Relaxed structures: F-43m ZnS(110) on Pnnm OsSb2(110)

3 cells of ZnS(110) on 2 of OsSb2(110), with [1-1-2] along [001]; the film is strained by −1.9% and −3.6% in the plane and +2.3% along its normal. The learned potential PET-MAD placed the film on the substrate, for up to three pairs of terminations. DFT then relaxed up to 6 Å on each side of the interface, with the rest of the substrate held and the rest of the film rigid, and the same atoms of each slab alone.

The strained slab of F-43m ZnS(110) alone (30 S and 30 Zn atoms), relaxed in r2SCAN+rVV10:
60
Lattice="6.4512 0 0 0 8.9629 0 0 0 32" pbc="T T F"
S 3.882 1.19 7.096
S 6.032 4.177 7.096
S 1.731 7.165 7.096
Zn 1.91 0.341 7.691
Zn 4.061 3.329 7.691
Zn 6.211 6.316 7.691
Zn 4.81 0.559 9.108
Zn 0.509 3.546 9.108
Zn 2.659 6.534 9.108
S 0.555 1.253 9.244
S 2.705 4.241 9.244
S 4.855 7.228 9.244
S 3.803 1.238 11.122
S 5.954 4.225 11.122
S 1.653 7.213 11.122
Zn 1.612 0.543 11.178
Zn 3.762 3.53 11.178
Zn 5.913 6.518 11.178
Zn 4.82 0.55 13.089
S 0.553 1.25 13.089
Zn 0.52 3.538 13.089
S 2.703 4.238 13.089
Zn 2.67 6.525 13.089
S 4.854 7.225 13.089
Zn 1.595 0.55 15.031
S 3.778 1.25 15.03
Zn 3.745 3.538 15.031
S 5.929 4.238 15.03
Zn 5.896 6.525 15.031
S 1.628 7.225 15.03
Zn 4.82 0.55 16.973
S 0.553 1.25 16.972
Zn 0.52 3.538 16.973
S 2.703 4.238 16.972
Zn 2.67 6.525 16.973
S 4.854 7.225 16.972
Zn 1.595 0.55 18.915
S 3.778 1.25 18.914
Zn 3.745 3.538 18.915
S 5.929 4.238 18.914
Zn 5.896 6.525 18.915
S 1.628 7.225 18.914
Zn 4.835 0.545 20.822
Zn 0.534 3.533 20.822
Zn 2.684 6.52 20.822
S 0.574 1.241 20.879
S 2.724 4.229 20.879
S 4.875 7.217 20.879
S 3.777 1.256 22.756
S 5.927 4.243 22.756
S 1.626 7.231 22.756
Zn 1.582 0.56 22.887
Zn 3.733 3.547 22.887
Zn 5.883 6.535 22.887
Zn 5.138 0.337 24.297
Zn 0.837 3.325 24.297
Zn 2.987 6.312 24.297
S 0.65 1.192 24.892
S 2.8 4.18 24.892
S 4.951 7.168 24.892
